Relaxed surfaces of Pt2Se3 (R-3m)

Miller indices refer to the conventional cell with roughly a = 3.8 Å, c = 51.3 Å. A slab's termination, or an adsorbate's site, needn't be the most stable one. Unless it was free, the lattice is the bulk crystal's, which may come from another functional.

A (0001) slab (4 Pt and 6 Se atoms), relaxed in RPBE:
10
Lattice="3.7404 0 0 -1.8702 3.2393 0 0 0 28.4101" pbc="T T F"
Se 0 0 4.637
Pt 0 2.16 5.967
Se 1.87 1.08 7.296
Se 0 0 12.196
Pt 0 2.16 13.362
Pt 1.87 1.08 15.048
Se 0 0 16.214
Se 0 2.16 21.114
Pt 1.87 1.08 22.443
Se 0 0 23.773

A (0001) slab with O added as an adsorbate (1 O, 12 Pt and 18 Se atoms), relaxed in RPBE with the first 21 atoms held:
31
Lattice="0 6.4786 0 -5.6106 3.2393 0 0 0 28.4101" pbc="T T F"
Se 0 0 3.387
Se -1.87 3.239 3.387
Se -3.74 6.479 3.387
Pt -3.74 2.16 4.717
Pt 0 2.16 4.717
Pt -1.87 5.399 4.717
Se -1.87 1.08 6.046
Se -3.74 4.319 6.046
Se 0 4.319 6.046
Se 0 0 10.946
Se -1.87 3.239 10.946
Se -3.74 6.479 10.946
Pt -3.74 2.16 12.112
Pt 0 2.16 12.112
Pt -1.87 5.399 12.112
Pt -1.87 1.08 13.798
Pt -3.74 4.319 13.798
Pt 0 4.319 13.798
Se 0 0 14.964
Se -1.87 3.239 14.964
Se -3.74 6.479 14.964
Se -3.718 2.173 19.872
Se -0.023 2.173 19.872
Se -1.87 5.372 19.872
Pt -3.762 4.331 21.225
Pt -1.87 7.534 21.225
Pt -5.589 7.571 21.225
Se -1.87 3.239 22.447
Se 0 0 22.561
Se -3.74 6.479 22.561
O -1.87 3.239 24.108

A (0001) slab with OH added as an adsorbate (1 H, 1 O, 12 Pt and 18 Se atoms), relaxed in RPBE with the first 21 atoms held:
32
Lattice="0 6.4786 0 -5.6106 3.2393 0 0 0 28.4101" pbc="T T F"
Se 0 0 3.387
Se -1.87 3.239 3.387
Se -3.74 6.479 3.387
Pt -3.74 2.16 4.717
Pt 0 2.16 4.717
Pt -1.87 5.399 4.717
Se -1.87 1.08 6.046
Se -3.74 4.319 6.046
Se 0 4.319 6.046
Se 0 0 10.946
Se -1.87 3.239 10.946
Se -3.74 6.479 10.946
Pt -3.74 2.16 12.112
Pt 0 2.16 12.112
Pt -1.87 5.399 12.112
Pt -1.87 1.08 13.798
Pt -3.74 4.319 13.798
Pt 0 4.319 13.798
Se 0 0 14.964
Se -1.87 3.239 14.964
Se -3.74 6.479 14.964
Se -3.819 2.255 19.835
Se -1.84 5.499 19.796
Se -0.028 2.194 19.864
Pt -1.94 1.146 21.176
Pt -3.734 4.4 21.176
Pt -0.045 4.359 21.191
Se -1.91 3.287 22.513
Se -3.786 6.537 22.514
Se -0.078 6.513 22.486
O -0.406 6.003 24.328
H -0.496 0.369 24.811

A (0001) slab (12 Pt and 18 Se atoms), relaxed in RPBE with the first 21 atoms held:
30
Lattice="0 6.4786 0 -5.6106 3.2393 0 0 0 28.4101" pbc="T T F"
Se 0 0 3.387
Se -1.87 3.239 3.387
Se -3.74 6.479 3.387
Pt -3.74 2.16 4.717
Pt 0 2.16 4.717
Pt -1.87 5.399 4.717
Se -1.87 1.08 6.046
Se -3.74 4.319 6.046
Se 0 4.319 6.046
Se 0 0 10.946
Se -1.87 3.239 10.946
Se -3.74 6.479 10.946
Pt -3.74 2.16 12.112
Pt 0 2.16 12.112
Pt -1.87 5.399 12.112
Pt -1.87 1.08 13.798
Pt -3.74 4.319 13.798
Pt 0 4.319 13.798
Se 0 0 14.964
Se -1.87 3.239 14.964
Se -3.74 6.479 14.964
Se -3.78 2.222 19.848
Se -0.038 2.221 19.848
Se -1.908 5.461 19.848
Pt -1.909 1.142 21.178
Pt -3.779 4.381 21.179
Pt -0.039 4.381 21.179
Se -0.039 0.062 22.508
Se -1.909 3.301 22.508
Se -3.779 6.541 22.508

A (0001) slab (4 Pt and 6 Se atoms), relaxed in r2SCAN:
10
Lattice="3.7404 0 0 -1.8702 3.2393 0 0 0 28.3219" pbc="T T F"
Se 0 0 6.883
Pt 0 2.16 8.186
Se 1.87 1.08 9.479
Se 0 0 12.218
Pt 0 2.16 13.354
Pt 1.87 1.08 14.968
Se 0 0 16.104
Se 0 2.16 18.843
Pt 1.87 1.08 20.136
Se 0 0 21.439

A (0001) slab with H added as an adsorbate (1 H, 12 Pt and 18 Se atoms), relaxed in r2SCAN with the first 15 atoms held:
31
Lattice="0 6.4786 0 -5.6106 3.2393 0 0 0 28.3219" pbc="T T F"
Se 0 0 5.633
Se -1.87 3.239 5.633
Se -3.74 6.479 5.633
Pt -3.74 2.16 6.936
Pt 0 2.16 6.936
Pt -1.87 5.399 6.936
Se -1.87 1.08 8.229
Se -3.74 4.319 8.229
Se 0 4.319 8.229
Se 0 0 10.968
Se -1.87 3.239 10.968
Se -3.74 6.479 10.968
Pt -3.74 2.16 12.104
Pt 0 2.16 12.104
Pt -1.87 5.399 12.104
Pt -1.876 1.084 13.718
Pt -3.743 4.318 13.725
Pt 0 4.312 13.718
Se -1.877 3.241 14.856
Se -3.742 6.472 14.856
Se -0.022 6.466 14.882
Se -1.627 5.539 17.392
Se -3.618 2.259 17.554
Se -5.464 5.455 17.554
Pt -1.767 1.134 18.816
Pt -3.531 4.44 18.78
Pt -5.512 7.62 18.816
Se -1.753 3.292 20.108
H -4.588 3.83 20.066
Se -3.636 6.553 20.108
Se -0.339 6.283 20.4

A (0001) slab with H added as an adsorbate (1 H, 12 Pt and 18 Se atoms), relaxed in r2SCAN with the first 15 atoms held:
31
Lattice="0 6.4786 0 -5.6106 3.2393 0 0 0 28.3219" pbc="T T F"
Se 0 0 5.633
Se -1.87 3.239 5.633
Se -3.74 6.479 5.633
Pt -3.74 2.16 6.936
Pt 0 2.16 6.936
Pt -1.87 5.399 6.936
Se -1.87 1.08 8.229
Se -3.74 4.319 8.229
Se 0 4.319 8.229
Se 0 0 10.968
Se -1.87 3.239 10.968
Se -3.74 6.479 10.968
Pt -3.74 2.16 12.104
Pt 0 2.16 12.104
Pt -1.87 5.399 12.104
Pt -1.873 1.081 13.717
Pt -3.738 4.321 13.717
Pt 0 4.316 13.717
Se 0 0 14.878
Se -1.87 3.239 14.861
Se -3.74 6.479 14.861
Se -3.745 2.162 17.45
Se 0 2.154 17.45
Se -1.866 5.401 17.45
Pt -1.91 1.103 18.775
Pt -3.7 4.342 18.775
Pt 0 4.273 18.775
Se 0 0 19.978
Se -1.87 3.239 20.096
Se -3.74 6.479 20.096
H 0 0 21.472

A (0001) slab (12 Pt and 18 Se atoms), relaxed in r2SCAN with the first 15 atoms held:
30
Lattice="0 6.4786 0 -5.6106 3.2393 0 0 0 28.3219" pbc="T T F"
Se 0 0 5.633
Se -1.87 3.239 5.633
Se -3.74 6.479 5.633
Pt -3.74 2.16 6.936
Pt 0 2.16 6.936
Pt -1.87 5.399 6.936
Se -1.87 1.08 8.229
Se -3.74 4.319 8.229
Se 0 4.319 8.229
Se 0 0 10.968
Se -1.87 3.239 10.968
Se -3.74 6.479 10.968
Pt -3.74 2.16 12.104
Pt 0 2.16 12.104
Pt -1.87 5.399 12.104
Pt -1.868 1.08 13.725
Pt -3.739 4.32 13.724
Pt -5.609 7.56 13.725
Se -5.607 3.242 14.859
Se -1.869 3.242 14.86
Se -3.738 6.478 14.86
Se -3.723 2.171 17.61
Se -5.593 5.408 17.61
Se -1.854 5.408 17.611
Pt -1.853 1.091 18.902
Pt -3.723 4.329 18.905
Pt -5.592 7.568 18.902
Se -5.596 3.248 20.207
Se -1.85 3.25 20.206
Se -3.721 6.49 20.206

A (0001) slab with S added as an adsorbate (12 Pt, 1 S and 18 Se atoms), relaxed in r2SCAN with the first 15 atoms held:
31
Lattice="0 6.4786 0 -5.6106 3.2393 0 0 0 28.3219" pbc="T T F"
Se 0 0 5.633
Se -1.87 3.239 5.633
Se -3.74 6.479 5.633
Pt -3.74 2.16 6.936
Pt 0 2.16 6.936
Pt -1.87 5.399 6.936
Se -1.87 1.08 8.229
Se -3.74 4.319 8.229
Se 0 4.319 8.229
Se 0 0 10.968
Se -1.87 3.239 10.968
Se -3.74 6.479 10.968
Pt -3.74 2.16 12.104
Pt 0 2.16 12.104
Pt -1.87 5.399 12.104
Pt -1.87 1.08 13.724
Pt -3.741 4.319 13.724
Pt 0 4.32 13.724
Se 0 0 14.867
Se -1.87 3.239 14.86
Se -3.74 6.479 14.86
Se 0 2.138 17.615
Se -3.759 2.17 17.615
Se -1.852 5.41 17.615
Pt -1.89 1.091 18.925
Pt -3.721 4.33 18.925
Pt 0 4.296 18.925
Se 0 0 20.162
Se -1.87 3.239 20.235
Se -3.74 6.479 20.235
S 0 0 22.231

A (0001) slab with S added as an adsorbate (12 Pt, 1 S and 18 Se atoms), relaxed in r2SCAN with the first 15 atoms held:
31
Lattice="0 6.4786 0 -5.6106 3.2393 0 0 0 28.3219" pbc="T T F"
Se 0 0 5.633
Se -1.87 3.239 5.633
Se -3.74 6.479 5.633
Pt -3.74 2.16 6.936
Pt 0 2.16 6.936
Pt -1.87 5.399 6.936
Se -1.87 1.08 8.229
Se -3.74 4.319 8.229
Se 0 4.319 8.229
Se 0 0 10.968
Se -1.87 3.239 10.968
Se -3.74 6.479 10.968
Pt -3.74 2.16 12.104
Pt 0 2.16 12.104
Pt -1.87 5.399 12.104
Pt -1.862 1.075 13.712
Pt -3.746 4.327 13.723
Pt -0.009 4.32 13.723
Se -0.001 0 14.858
Se -1.898 3.229 14.875
Se -3.745 6.507 14.875
Se -3.533 2.04 17.296
Se -1.76 5.278 17.564
Se -5.451 5.364 17.564
Pt -1.754 1.013 18.741
Pt -3.65 4.174 18.808
Pt -5.44 7.553 18.808
Se -5.533 3.195 20.091
Se -1.919 3.062 20.204
Se -3.612 6.61 20.204
S -3.099 1.789 21.748

A (0001) slab with C added as an adsorbate (1 C, 12 Pt and 18 Se atoms), relaxed in r2SCAN with the first 15 atoms held:
31
Lattice="0 6.4786 0 -5.6106 3.2393 0 0 0 28.3219" pbc="T T F"
Se 0 0 5.633
Se -1.87 3.239 5.633
Se -3.74 6.479 5.633
Pt -3.74 2.16 6.936
Pt 0 2.16 6.936
Pt -1.87 5.399 6.936
Se -1.87 1.08 8.229
Se -3.74 4.319 8.229
Se 0 4.319 8.229
Se 0 0 10.968
Se -1.87 3.239 10.968
Se -3.74 6.479 10.968
Pt -3.74 2.16 12.104
Pt 0 2.16 12.104
Pt -1.87 5.399 12.104
Pt -1.868 1.08 13.715
Pt -3.742 4.317 13.719
Pt 0.001 4.325 13.726
Se -5.606 3.244 14.85
Se -1.871 3.235 14.832
Se -3.718 6.475 14.917
Se -2.106 5.531 17.365
Se -3.838 8.64 17.577
Se -0.23 2.332 17.683
Pt -0.145 4.493 18.817
Pt -3.893 4.576 18.764
Pt -2.037 7.522 18.878
Se -0.02 0.144 20.092
C -2.353 2.226 20.422
Se -2.006 4.088 20.393
Se -3.239 7.99 21.772

A (0001) slab with C added as an adsorbate (1 C, 12 Pt and 18 Se atoms), relaxed in r2SCAN with the first 15 atoms held:
31
Lattice="0 6.4786 0 -5.6106 3.2393 0 0 0 28.3219" pbc="T T F"
Se 0 0 5.633
Se -1.87 3.239 5.633
Se -3.74 6.479 5.633
Pt -3.74 2.16 6.936
Pt 0 2.16 6.936
Pt -1.87 5.399 6.936
Se -1.87 1.08 8.229
Se -3.74 4.319 8.229
Se 0 4.319 8.229
Se 0 0 10.968
Se -1.87 3.239 10.968
Se -3.74 6.479 10.968
Pt -3.74 2.16 12.104
Pt 0 2.16 12.104
Pt -1.87 5.399 12.104
Pt -1.869 1.082 13.726
Pt -3.743 4.318 13.723
Pt -5.609 7.557 13.723
Se -1.871 3.246 14.864
Se -3.74 6.477 14.862
Se 0 6.476 14.862
Se -5.585 5.3 17.579
Se -3.66 8.512 17.555
Se -1.808 5.216 17.756
Pt -3.749 4.145 18.958
Pt -5.458 7.401 18.965
Pt -1.801 7.391 18.959
C -2.89 2.957 20.257
Se -3.616 6.322 20.271
Se -5.561 9.529 20.255
Se -1.145 2.879 20.62

A (0001) slab with O added as an adsorbate (1 O, 12 Pt and 18 Se atoms), relaxed in r2SCAN with the first 15 atoms held:
31
Lattice="0 6.4786 0 -5.6106 3.2393 0 0 0 28.3219" pbc="T T F"
Se 0 0 5.633
Se -1.87 3.239 5.633
Se -3.74 6.479 5.633
Pt -3.74 2.16 6.936
Pt 0 2.16 6.936
Pt -1.87 5.399 6.936
Se -1.87 1.08 8.229
Se -3.74 4.319 8.229
Se 0 4.319 8.229
Se 0 0 10.968
Se -1.87 3.239 10.968
Se -3.74 6.479 10.968
Pt -3.74 2.16 12.104
Pt 0 2.16 12.104
Pt -1.87 5.399 12.104
Pt -1.87 1.08 13.724
Pt -3.74 4.319 13.724
Pt 0 4.319 13.724
Se 0 0 14.863
Se -1.87 3.239 14.861
Se -3.74 6.479 14.861
Se 0 2.138 17.601
Se -3.759 2.17 17.601
Se -1.851 5.41 17.601
Pt -1.888 1.09 18.917
Pt -3.722 4.33 18.916
Pt 0 4.298 18.917
Se -5.61 3.24 20.11
Se -1.87 3.239 20.228
Se -3.74 6.479 20.228
O 0 0 21.745

A (0001) slab with H added as an adsorbate (1 H, 12 Pt and 18 Se atoms), relaxed in RPBE with the first 21 atoms held:
31
Lattice="0 6.4786 0 -5.6106 3.2393 0 0 0 28.4101" pbc="T T F"
Se 0 0 3.387
Se -1.87 3.239 3.387
Se -3.74 6.479 3.387
Pt -3.74 2.16 4.717
Pt 0 2.16 4.717
Pt -1.87 5.399 4.717
Se -1.87 1.08 6.046
Se -3.74 4.319 6.046
Se 0 4.319 6.046
Se 0 0 10.946
Se -1.87 3.239 10.946
Se -3.74 6.479 10.946
Pt -3.74 2.16 12.112
Pt 0 2.16 12.112
Pt -1.87 5.399 12.112
Pt -1.87 1.08 13.798
Pt -3.74 4.319 13.798
Pt 0 4.319 13.798
Se 0 0 14.964
Se -1.87 3.239 14.964
Se -3.74 6.479 14.964
Se 0 2.12 19.845
Se -3.774 2.179 19.845
Se -1.836 5.418 19.845
Pt -1.919 1.108 21.201
Pt -3.692 4.347 21.201
Pt 0 4.263 21.201
Se 0 0 22.466
Se -1.87 3.239 22.544
Se -3.74 6.479 22.544
H 0 0 23.994

A (0001) slab with H added as an adsorbate (1 H, 12 Pt and 18 Se atoms), relaxed in RPBE with the first 21 atoms held:
31
Lattice="0 6.4786 0 -5.6106 3.2393 0 0 0 28.4101" pbc="T T F"
Se 0 0 3.387
Se -1.87 3.239 3.387
Se -3.74 6.479 3.387
Pt -3.74 2.16 4.717
Pt 0 2.16 4.717
Pt -1.87 5.399 4.717
Se -1.87 1.08 6.046
Se -3.74 4.319 6.046
Se 0 4.319 6.046
Se 0 0 10.946
Se -1.87 3.239 10.946
Se -3.74 6.479 10.946
Pt -3.74 2.16 12.112
Pt 0 2.16 12.112
Pt -1.87 5.399 12.112
Pt -1.87 1.08 13.798
Pt -3.74 4.319 13.798
Pt 0 4.319 13.798
Se 0 0 14.964
Se -1.87 3.239 14.964
Se -3.74 6.479 14.964
Se -3.799 8.406 19.739
Se -0.036 2.04 19.865
Se -1.951 5.279 19.865
Pt -3.799 4.115 21.114
Pt -0.055 4.25 21.183
Pt -1.932 7.489 21.183
Se -1.919 3.159 22.494
H -3.799 5.33 22.464
Se -0.068 6.398 22.494
Se -3.799 6.898 22.806

A (0001) slab with N added as an adsorbate (1 N, 12 Pt and 18 Se atoms), relaxed in RPBE with the first 21 atoms held:
31
Lattice="0 6.4786 0 -5.6106 3.2393 0 0 0 28.4101" pbc="T T F"
Se 0 0 3.387
Se -1.87 3.239 3.387
Se -3.74 6.479 3.387
Pt -3.74 2.16 4.717
Pt 0 2.16 4.717
Pt -1.87 5.399 4.717
Se -1.87 1.08 6.046
Se -3.74 4.319 6.046
Se 0 4.319 6.046
Se 0 0 10.946
Se -1.87 3.239 10.946
Se -3.74 6.479 10.946
Pt -3.74 2.16 12.112
Pt 0 2.16 12.112
Pt -1.87 5.399 12.112
Pt -1.87 1.08 13.798
Pt -3.74 4.319 13.798
Pt 0 4.319 13.798
Se 0 0 14.964
Se -1.87 3.239 14.964
Se -3.74 6.479 14.964
Se -3.811 2.2 19.826
Se -5.609 5.319 19.825
Se -1.8 5.438 19.825
Pt -1.889 1.09 21.183
Pt -3.72 4.33 21.186
Pt -5.61 7.535 21.186
Se -1.869 3.237 22.507
Se -3.738 6.478 22.507
Se -0.004 0.002 22.583
N -0.014 0.008 24.253

A (0001) slab with OH added as an adsorbate (1 H, 1 O, 12 Pt and 18 Se atoms), relaxed in r2SCAN with the first 15 atoms held:
32
Lattice="0 6.4786 0 -5.6106 3.2393 0 0 0 28.3219" pbc="T T F"
Se 0 0 5.633
Se -1.87 3.239 5.633
Se -3.74 6.479 5.633
Pt -3.74 2.16 6.936
Pt 0 2.16 6.936
Pt -1.87 5.399 6.936
Se -1.87 1.08 8.229
Se -3.74 4.319 8.229
Se 0 4.319 8.229
Se 0 0 10.968
Se -1.87 3.239 10.968
Se -3.74 6.479 10.968
Pt -3.74 2.16 12.104
Pt 0 2.16 12.104
Pt -1.87 5.399 12.104
Pt -1.874 1.083 13.718
Pt -3.742 4.317 13.729
Pt -5.609 7.552 13.718
Se -1.872 3.239 14.854
Se -3.74 6.476 14.854
Se -0.021 6.466 14.88
Se -1.611 5.54 17.421
Se -3.598 2.27 17.552
Se -5.439 5.472 17.563
Pt -1.73 1.149 18.818
Pt -3.538 4.428 18.801
Pt -5.476 7.64 18.832
Se -1.738 3.301 20.114
Se -3.606 6.553 20.113
Se -5.595 3.248 20.211
O -0.938 5.797 21.682
H -1.286 6.57 22.148

A (0001) slab with O2H added as an adsorbate (1 H, 2 O, 12 Pt and 18 Se atoms), relaxed in r2SCAN with the first 15 atoms held:
33
Lattice="0 6.4786 0 -5.6106 3.2393 0 0 0 28.3219" pbc="T T F"
Se 0 0 5.633
Se -1.87 3.239 5.633
Se -3.74 6.479 5.633
Pt -3.74 2.16 6.936
Pt 0 2.16 6.936
Pt -1.87 5.399 6.936
Se -1.87 1.08 8.229
Se -3.74 4.319 8.229
Se 0 4.319 8.229
Se 0 0 10.968
Se -1.87 3.239 10.968
Se -3.74 6.479 10.968
Pt -3.74 2.16 12.104
Pt 0 2.16 12.104
Pt -1.87 5.399 12.104
Pt -1.871 1.083 13.728
Pt -3.745 4.32 13.718
Pt -5.607 7.56 13.718
Se -1.871 3.262 14.88
Se -3.739 6.481 14.854
Se -0.003 6.48 14.854
Se -1.885 5.14 17.443
Se -3.728 8.487 17.546
Se -0.011 2.001 17.559
Pt -3.736 4.179 18.841
Pt -0.011 4.18 18.82
Pt -1.884 7.372 18.796
Se -0.014 6.348 20.11
Se -3.749 6.365 20.116
Se -1.862 3.201 20.195
O -2.074 4.502 21.677
H -0.389 4.95 22.355
O -1.059 4.302 22.635

A (0001) slab with O2H added as an adsorbate (1 H, 2 O, 12 Pt and 18 Se atoms), relaxed in r2SCAN with the first 15 atoms held:
33
Lattice="0 6.4786 0 -5.6106 3.2393 0 0 0 28.3219" pbc="T T F"
Se 0 0 5.633
Se -1.87 3.239 5.633
Se -3.74 6.479 5.633
Pt -3.74 2.16 6.936
Pt 0 2.16 6.936
Pt -1.87 5.399 6.936
Se -1.87 1.08 8.229
Se -3.74 4.319 8.229
Se 0 4.319 8.229
Se 0 0 10.968
Se -1.87 3.239 10.968
Se -3.74 6.479 10.968
Pt -3.74 2.16 12.104
Pt 0 2.16 12.104
Pt -1.87 5.399 12.104
Pt -3.737 4.322 13.718
Pt -0.001 4.315 13.719
Pt -1.867 7.556 13.728
Se -5.592 3.228 14.88
Se -1.87 3.237 14.854
Se -3.738 6.478 14.855
Se -3.946 8.743 17.457
Se -0.129 2.219 17.569
Se -1.983 5.469 17.556
Pt -3.851 4.369 18.832
Pt -0.108 4.379 18.846
Pt -2.021 7.631 18.807
Se -1.977 3.287 20.125
Se -3.835 6.521 20.125
Se -0.028 0.022 20.191
O -4.594 8.91 21.709
O -4.226 3.436 22.638
H -4.974 3.421 23.254

A (0001) slab (4 Pt and 6 Se atoms), relaxed in r2SCAN+rVV10:
10
Lattice="3.7404 0 0 -1.8702 3.2393 0 0 0 28.3216" pbc="T T F"
Se 0 0 7.078
Pt 0 2.16 8.377
Se 1.87 1.08 9.664
Se 0 0 12.232
Pt 0 2.16 13.363
Pt 1.87 1.08 14.958
Se 0 0 16.09
Se 0 2.16 18.657
Pt 1.87 1.08 19.945
Se 0 0 21.244
